Relaxed surfaces of NbAlO4 (I41md)

Miller indices refer to the conventional cell with roughly a = 6.5 Å, c = 5.9 Å. A slab's termination, or an adsorbate's site, needn't be the most stable one. Unless it was free, the lattice is the bulk crystal's, which may come from another functional.

A (100) slab (8 Al, 8 Nb and 32 O atoms), relaxed in r2SCAN:
48
Lattice="5.9182 0 0 0 6.467 0 0 0 27.0607" pbc="T T F"
O 0.053 3.233 7.277
O 3.138 3.233 7.363
Nb 1.564 3.233 8.271
O 1.659 1.186 8.512
Al 4.582 3.233 8.532
O 1.659 5.281 8.512
O 4.522 1.231 8.567
O 4.522 5.236 8.567
Nb 0.067 0 8.876
Al 3.082 0 8.902
O 0.099 3.233 9.838
O 3.168 3.233 9.859
O 0.178 0 10.693
O 3.049 0 10.712
Al 0.082 3.233 11.676
Nb 2.985 3.233 11.7
O 1.558 1.949 11.891
O 4.597 1.963 11.882
O 1.558 4.518 11.891
O 4.597 4.504 11.882
Al 1.594 0 11.963
Nb 4.463 0 12.185
O 0.177 0 13.182
O 2.975 0 13.283
O 0.016 3.233 13.778
O 3.136 3.233 13.878
Nb 1.504 3.233 14.876
Al 4.553 3.233 15.097
O 1.638 1.27 15.179
O 4.518 1.284 15.17
O 1.638 5.197 15.179
O 4.518 5.183 15.17
Nb 0.025 0 15.361
Al 3.041 0 15.385
O 0.09 3.233 16.348
O 3.137 3.233 16.368
O 0.209 0 17.202
O 3.058 0 17.223
Al 0.123 3.233 18.159
Nb 3.026 3.233 18.185
Al 1.623 0 18.529
O 1.563 2.002 18.493
O 4.619 2.048 18.549
O 4.619 4.419 18.549
O 1.563 4.465 18.493
Nb 4.523 0 18.79
O 0.179 0 19.698
O 3.012 0 19.783

A (110) slab (6 Al, 6 Nb and 24 O atoms), relaxed in r2SCAN:
36
Lattice="5.4468 0 0 -2.2316 4.9686 0 0 0 28.0366" pbc="T T F"
O 2.977 1.385 7.344
O -0.95 4.091 7.361
Nb 4.12 2.53 8.233
Al 0.349 4.895 8.436
O 0.473 3.104 9.106
O 4.242 0.511 9.16
O 1.518 0.667 9.733
O 3.078 3.084 9.683
Al 1.503 2.436 10.5
Nb 5.331 0.054 10.641
O 1.552 4.062 11.443
O -0.017 1.72 11.508
O 2.714 1.7 11.944
O -1.175 4.066 12.011
Nb 2.618 0.04 12.84
Al 4.247 2.431 12.917
O 4.222 0.665 13.754
O 0.325 3.111 13.777
O 1.441 0.627 14.259
O 3.106 3.15 14.283
Al 3.131 4.915 15.119
Nb 1.502 2.524 15.196
O -0.059 1.581 16.026
O 1.599 4.184 16.092
O -1.133 4.204 16.529
O 2.668 1.578 16.594
Nb 4.215 2.538 17.395
Al 0.387 4.92 17.537
O 0.402 3.151 18.303
O 4.194 0.6 18.354
O 1.589 0.62 18.931
O 3.126 2.995 18.876
Al 1.465 2.411 19.601
Nb 5.236 0.046 19.803
O 0.165 1.607 20.676
O 1.861 3.869 20.692
